Relaxed structures from a DFT study of these cases:
- V on Co's site in CoSi (P213)
- V on Si's site in CoSi (P213)

They can include metastable forms and reference structures, such as a clean host or a free molecule. Learned potentials proposed many of the starting structures, and made any amorphous part.

A periodic cell (Co107Si108V, net moment 4.5 μB), relaxed in r2SCAN:
216
Lattice="13.1487 0 0 0 13.1487 0 0 0 13.1487" pbc="T T T"
V 0.624 0.624 0.624
Co 5.034 0.64 0.631
Co 9.389 0.638 0.632
Co 0.631 5.034 0.64
Co 5.028 5.028 0.639
Co 9.405 5.021 0.638
Co 0.632 9.389 0.638
Co 5.028 9.397 0.636
Co 9.4 9.398 0.637
Si 5.899 2.885 0.685
Si 10.261 2.878 0.68
Si 1.548 2.957 0.696
Si 1.51 7.258 0.687
Si 5.894 7.258 0.686
Si 10.272 7.256 0.683
Si 1.53 11.544 0.685
Si 5.895 11.637 0.685
Si 10.251 11.633 0.681
Si 2.957 0.696 1.548
Si 7.258 0.687 1.51
Si 11.544 0.685 1.53
Si 2.886 5.081 1.516
Si 7.263 5.07 1.507
Si 11.64 5.072 1.504
Si 2.887 9.44 1.509
Si 7.26 9.447 1.506
Si 11.635 9.443 1.505
Co 8.127 2.831 1.555
Co 12.533 2.791 1.558
Co 3.771 2.855 1.558
Co 3.749 7.215 1.555
Co 8.13 7.212 1.553
Co 12.51 7.212 1.553
Co 3.767 11.577 1.566
Co 8.12 11.592 1.554
Co 12.514 11.61 1.557
Co 10.331 3.741 2.821
Co 5.943 3.751 2.836
Co 1.555 8.127 2.831
Co 5.938 8.125 2.832
Co 10.318 8.125 2.83
Co 1.558 12.533 2.791
Co 5.939 12.512 2.832
Co 10.29 12.496 2.847
Si 5.081 1.516 2.886
Si 9.44 1.509 2.887
Co 1.558 3.771 2.855
Si 0.685 5.899 2.885
Si 5.073 5.893 2.881
Si 9.453 5.887 2.876
Si 0.68 10.261 2.878
Si 5.077 10.266 2.88
Si 9.446 10.266 2.877
Si 0.696 1.548 2.957
Co 7.215 1.555 3.749
Si 3.706 3.706 3.706
Si 8.083 3.7 3.7
Si 12.461 3.707 3.709
Co 7.217 5.936 3.746
Co 11.594 5.938 3.745
Si 3.7 8.083 3.7
Si 8.082 8.079 3.698
Si 12.461 8.08 3.698
Co 2.821 10.331 3.741
Co 7.213 10.315 3.747
Co 11.598 10.324 3.734
Si 3.709 12.461 3.707
Si 8.073 12.46 3.704
Si 12.457 12.481 3.692
Co 2.855 1.558 3.771
Co 11.577 1.566 3.767
Co 2.836 5.943 3.751
Co 0.64 0.631 5.034
Co 5.028 0.639 5.028
Co 9.397 0.636 5.028
Co 0.639 5.028 5.028
Co 5.026 5.026 5.026
Co 9.405 5.022 5.021
Co 0.638 9.405 5.021
Co 5.021 9.405 5.022
Co 9.405 9.403 5.021
Si 1.516 2.886 5.081
Si 5.893 2.881 5.073
Si 10.266 2.88 5.077
Si 1.507 7.263 5.07
Si 5.891 7.261 5.07
Si 10.271 7.259 5.068
Si 1.504 11.64 5.072
Si 5.89 11.641 5.072
Si 10.268 11.638 5.071
Si 2.885 0.685 5.899
Si 7.258 0.686 5.894
Si 11.637 0.685 5.895
Co 3.751 2.836 5.943
Co 8.125 2.832 5.938
Co 12.512 2.832 5.939
Si 2.881 5.073 5.893
Si 7.261 5.07 5.891
Si 11.641 5.072 5.89
Co 3.746 7.217 5.936
Co 8.127 7.213 5.936
Co 12.509 7.215 5.933
Si 7.26 9.449 5.89
Si 2.876 9.453 5.887
Si 11.641 9.452 5.884
Co 3.745 11.594 5.938
Co 8.124 11.594 5.939
Co 12.507 11.596 5.931
Co 1.555 3.749 7.215
Co 5.936 3.746 7.217
Co 10.315 3.747 7.213
Co 1.553 8.13 7.212
Co 5.936 8.127 7.213
Co 10.317 8.127 7.21
Co 1.553 12.51 7.212
Co 5.933 12.509 7.215
Co 10.313 12.507 7.211
Si 0.687 1.51 7.258
Si 5.07 1.507 7.263
Si 9.447 1.506 7.26
Si 0.686 5.894 7.258
Si 5.07 5.891 7.261
Si 9.449 5.89 7.26
Si 0.683 10.272 7.256
Si 5.068 10.271 7.259
Si 9.447 10.268 7.257
Co 2.831 1.555 8.127
Co 7.212 1.553 8.13
Co 11.592 1.554 8.12
Si 3.7 3.7 8.083
Si 8.079 3.698 8.082
Si 12.46 3.704 8.073
Co 2.832 5.938 8.125
Co 7.213 5.936 8.127
Co 11.594 5.939 8.124
Si 3.698 8.082 8.079
Si 8.079 8.079 8.079
Si 12.461 8.08 8.075
Co 2.83 10.318 8.125
Co 7.21 10.317 8.127
Co 11.592 10.314 8.122
Si 3.698 12.461 8.08
Si 8.075 12.461 8.08
Si 12.458 12.459 8.071
Co 0.638 0.632 9.389
Co 5.021 0.638 9.405
Co 9.398 0.637 9.4
Si 1.509 2.887 9.44
Si 10.266 2.877 9.446
Co 0.636 5.028 9.397
Co 5.022 5.021 9.405
Co 9.403 5.021 9.405
Si 1.506 7.26 9.447
Si 5.89 7.26 9.449
Si 10.268 7.257 9.447
Co 0.637 9.4 9.398
Co 5.021 9.405 9.403
Co 9.4 9.4 9.4
Si 1.505 11.635 9.443
Si 10.262 11.636 9.44
Si 5.887 2.876 9.453
Si 5.884 11.641 9.452
Si 2.878 0.68 10.261
Si 7.256 0.683 10.272
Si 11.633 0.681 10.251
Co 3.741 2.821 10.331
Co 8.125 2.83 10.318
Co 12.496 2.847 10.29
Si 2.88 5.077 10.266
Si 7.259 5.068 10.271
Si 11.638 5.071 10.268
Co 3.747 7.213 10.315
Co 8.127 7.21 10.317
Co 12.507 7.211 10.313
Si 2.877 9.446 10.266
Si 7.257 9.447 10.268
Si 11.636 9.44 10.262
Co 3.734 11.598 10.324
Co 8.122 11.592 10.314
Co 12.507 11.58 10.299
Si 0.685 1.53 11.544
Si 5.072 1.504 11.64
Si 9.443 1.505 11.635
Co 5.938 3.745 11.594
Co 10.324 3.734 11.598
Co 1.566 3.767 11.577
Si 0.685 5.895 11.637
Si 5.072 5.89 11.641
Si 9.452 5.884 11.641
Co 1.554 8.12 11.592
Co 5.939 8.124 11.594
Co 10.314 8.122 11.592
Si 0.681 10.251 11.633
Si 5.071 10.268 11.638
Si 9.44 10.262 11.636
Co 1.557 12.514 11.61
Co 5.931 12.507 11.596
Co 10.299 12.507 11.58
Si 12.417 12.417 12.417
Co 2.791 1.558 12.533
Co 7.212 1.553 12.51
Co 11.61 1.557 12.514
Si 3.707 3.709 12.461
Si 8.08 3.698 12.461
Si 12.481 3.692 12.457
Co 2.832 5.939 12.512
Co 7.215 5.933 12.509
Co 11.596 5.931 12.507
Si 3.704 8.073 12.46
Si 8.08 8.075 12.461
Si 12.459 8.071 12.458
Co 2.847 10.29 12.496
Co 7.211 10.313 12.507
Co 11.58 10.299 12.507
Si 3.692 12.457 12.481
Si 8.071 12.458 12.459

A periodic cell (Co108Si107V), relaxed in r2SCAN:
216
Lattice="13.1487 0 0 0 13.1487 0 0 0 13.1487" pbc="T T T"
Co 0.631 0.631 0.631
Co 5.019 0.64 0.636
Co 9.399 0.639 0.637
Co 0.636 5.019 0.64
Co 5.026 5.015 0.642
Co 9.403 5.021 0.639
Co 0.637 9.399 0.639
Co 5.022 9.404 0.64
Co 9.402 9.404 0.64
Si 1.488 2.867 0.665
Si 5.892 2.871 0.674
Si 10.268 2.876 0.682
Si 1.506 7.254 0.687
Si 5.888 7.258 0.69
Si 10.271 7.26 0.685
Si 1.501 11.635 0.68
Si 5.888 11.644 0.686
Si 10.268 11.642 0.684
Si 2.867 0.665 1.488
Si 7.254 0.687 1.506
Si 11.635 0.68 1.501
Co 3.717 2.813 1.528
Co 12.498 2.824 1.544
Si 2.881 5.051 1.516
Si 7.261 5.07 1.505
Si 11.641 5.067 1.504
Si 2.876 9.449 1.504
Si 7.258 9.452 1.507
Si 11.641 9.451 1.505
Co 3.743 11.59 1.549
Co 8.123 2.832 1.556
Co 3.742 7.212 1.555
Co 8.127 7.214 1.557
Co 12.506 7.215 1.551
Co 8.124 11.597 1.555
Co 12.507 11.593 1.551
Co 1.528 3.717 2.813
Co 5.926 3.733 2.838
Co 10.317 3.744 2.828
Co 1.556 8.123 2.832
Co 5.934 8.126 2.835
Co 10.319 8.128 2.83
Co 1.544 12.498 2.824
Co 5.928 12.518 2.831
Co 10.315 12.509 2.829
Si 0.665 1.488 2.867
Si 5.051 1.516 2.881
Si 9.449 1.504 2.876
Si 0.674 5.892 2.871
Si 5.075 5.89 2.884
Si 9.455 5.89 2.876
Si 0.682 10.268 2.876
Si 5.067 10.275 2.876
Si 9.449 10.273 2.877
Co 2.813 1.528 3.717
Co 11.59 1.549 3.743
Co 7.212 1.555 3.742
V 3.732 3.732 3.732
Si 8.09 3.699 3.698
Si 12.46 3.694 3.693
Co 2.838 5.926 3.733
Co 7.221 5.939 3.747
Co 11.596 5.936 3.744
Si 3.698 8.09 3.699
Si 8.084 8.085 3.699
Si 12.463 8.081 3.697
Co 2.828 10.317 3.744
Co 7.209 10.321 3.745
Co 11.594 10.317 3.744
Si 3.693 12.46 3.694
Si 8.077 12.467 3.697
Si 12.459 12.459 3.697
Co 0.64 0.636 5.019
Co 5.015 0.642 5.026
Co 9.404 0.64 5.022
Co 0.642 5.026 5.015
Co 9.41 5.024 5.022
Co 0.639 9.403 5.021
Co 5.022 9.41 5.024
Co 9.406 9.408 5.022
Si 1.516 2.881 5.051
Si 5.89 2.884 5.075
Si 10.275 2.876 5.067
Co 5.088 5.088 5.088
Si 1.505 7.261 5.07
Si 5.911 7.288 5.078
Si 10.277 7.264 5.069
Si 1.504 11.641 5.067
Si 5.888 11.649 5.068
Si 10.271 11.645 5.068
Si 2.871 0.674 5.892
Si 7.258 0.69 5.888
Si 11.644 0.686 5.888
Co 3.733 2.838 5.926
Co 8.126 2.835 5.934
Co 12.518 2.831 5.928
Si 2.884 5.075 5.89
Si 7.288 5.078 5.911
Si 11.649 5.068 5.888
Co 3.747 7.221 5.939
Co 8.14 7.225 5.942
Co 12.513 7.213 5.937
Si 2.876 9.455 5.89
Si 7.264 9.459 5.893
Si 11.644 9.453 5.889
Co 3.744 11.596 5.936
Co 8.127 11.601 5.935
Co 12.51 11.596 5.935
Co 1.555 3.742 7.212
Co 5.939 3.747 7.221
Co 10.321 3.745 7.209
Co 1.557 8.127 7.214
Co 5.942 8.14 7.225
Co 10.324 8.131 7.215
Co 1.551 12.506 7.215
Co 5.937 12.513 7.213
Co 10.319 12.512 7.212
Si 0.687 1.506 7.254
Si 5.07 1.505 7.261
Si 9.452 1.507 7.258
Si 0.69 5.888 7.258
Si 5.078 5.911 7.288
Si 9.459 5.893 7.264
Si 0.685 10.271 7.26
Si 5.069 10.277 7.264
Si 9.453 10.275 7.261
Co 2.832 1.556 8.123
Co 7.214 1.557 8.127
Co 11.597 1.555 8.124
Si 3.699 3.698 8.09
Si 8.085 3.699 8.084
Si 12.467 3.697 8.077
Co 2.835 5.934 8.126
Co 7.225 5.942 8.14
Co 11.601 5.935 8.127
Si 3.699 8.084 8.085
Si 8.086 8.086 8.086
Si 12.466 8.08 8.082
Co 2.83 10.319 8.128
Co 7.215 10.324 8.131
Co 11.597 10.319 8.128
Si 3.697 12.463 8.081
Si 8.082 12.466 8.08
Si 12.463 12.463 8.079
Co 0.639 0.637 9.399
Co 5.021 0.639 9.403
Co 9.404 0.64 9.402
Si 1.504 2.876 9.449
Si 10.273 2.877 9.449
Co 0.64 5.022 9.404
Co 5.024 5.022 9.41
Co 9.408 5.022 9.406
Co 0.64 9.402 9.404
Co 5.022 9.406 9.408
Co 9.406 9.406 9.406
Si 5.89 2.876 9.455
Si 1.507 7.258 9.452
Si 5.893 7.264 9.459
Si 10.275 7.261 9.453
Si 1.505 11.641 9.451
Si 5.889 11.644 9.453
Si 10.272 11.644 9.451
Si 2.876 0.682 10.268
Si 7.26 0.685 10.271
Si 11.642 0.684 10.268
Co 3.744 2.828 10.317
Co 8.128 2.83 10.319
Co 12.509 2.829 10.315
Si 2.876 5.067 10.275
Si 7.264 5.069 10.277
Si 11.645 5.068 10.271
Co 3.745 7.209 10.321
Co 8.131 7.215 10.324
Co 12.512 7.212 10.319
Si 2.877 9.449 10.273
Si 7.261 9.453 10.275
Si 11.644 9.451 10.272
Co 3.744 11.594 10.317
Co 8.128 11.597 10.319
Co 12.51 11.595 10.317
Si 0.68 1.501 11.635
Si 5.067 1.504 11.641
Si 9.451 1.505 11.641
Co 1.549 3.743 11.59
Co 5.936 3.744 11.596
Co 10.317 3.744 11.594
Si 0.686 5.888 11.644
Si 5.068 5.888 11.649
Si 9.453 5.889 11.644
Co 1.555 8.124 11.597
Co 5.935 8.127 11.601
Co 10.319 8.128 11.597
Si 0.684 10.268 11.642
Si 5.068 10.271 11.645
Si 9.451 10.272 11.644
Co 1.551 12.507 11.593
Co 5.935 12.51 11.596
Co 10.317 12.51 11.595
Co 2.824 1.544 12.498
Co 7.215 1.551 12.506
Co 11.593 1.551 12.507
Si 3.694 3.693 12.46
Si 8.081 3.697 12.463
Si 12.459 3.697 12.459
Co 2.831 5.928 12.518
Co 7.213 5.937 12.513
Co 11.596 5.935 12.51
Si 3.697 8.077 12.467
Si 8.08 8.082 12.466
Si 12.463 8.079 12.463
Co 2.829 10.315 12.509
Co 7.212 10.319 12.512
Co 11.595 10.317 12.51
Si 3.697 12.459 12.459
Si 8.079 12.463 12.463
Si 12.459 12.459 12.459
